Crystal record: Ca3ZnIn4N4 (I4mm)

Ca3ZnIn4N4 was derived from CaInN (P4/nmm; itself a constructed crystal) by replacing 25% of the Ca by Zn in an ordered pattern.

The geometry is from r2SCAN (VASP, 520 eV cutoff) under symmetry constraints. Values from PBEsol (VASP), the machine-learned potential PET-OMAD-S and GAM (VASP) follow a separate relaxation.

Computing times, on virtual CPUs of a shared Intel Xeon server
Method | k-points | One run
r2SCAN (VASP) | 6×6×6 | 3.6 min on 12 CPUs
PBEsol (VASP) | 6×6×6 | 3.1 min on 2 CPUs
GAM (VASP) | 6×6×6 | 3.9 min on 4 CPUs
PET-OMAD-S | n/a | under 1 s on 1 CPU
One run is the wall time to compute the 12-atom cell from scratch, at fixed geometry with those k-points, plus any analysis of its bands, orbitals and charges, which differs between methods.

A machine-learned potential finds that this structure, once disturbed, distorts and gains at least 52 meV per atom. In a related crystal, the density of states within 0.4 eV of E_F still moved on a denser k-mesh. GAM is a nonseparable gradient functional of the Minnesota family, made for molecules, including those with transition metals. The density of states is a broadened average over interpolated bands, and can be 20% or more from the value at the Fermi level itself.

Property | r2SCAN | PBEsol | PET-OMAD-S | GAM
Formation energy (eV/atom) | −0.423 | −0.359 | −0.340 | 0.076
Volume per atom (Å³) | 17.64 | 17.24 | 17.28 | 18.72
Density of states within 0.4 eV of E_F (states/eV per atom) | 0.10 | 0.12 | n/a | 0.17

It has no band gap in r2SCAN, and the states at the Fermi level are mainly In p and N p.

At 0 K, PET-OMAD-S finds it unstable, with imaginary vibration at the zone centre (down to 202i cm⁻¹).

The crystal is tetragonal, I4mm (No. 107), with a = 5.065 Å, c = 16.509 Å. Its sites are N 2a (0, 0, 0.1739), 2a (0, 0, 0.6764), 4b (0, 1/2, 0.3275); Zn 2a (0, 0, 0.8001); Ca 2a (0, 0, 0.3171), 4b (0, 1/2, 0.1868); In 2a (0, 0, 0.0486), 2a (0, 0, 0.5497), 4b (0, 1/2, 0.4528).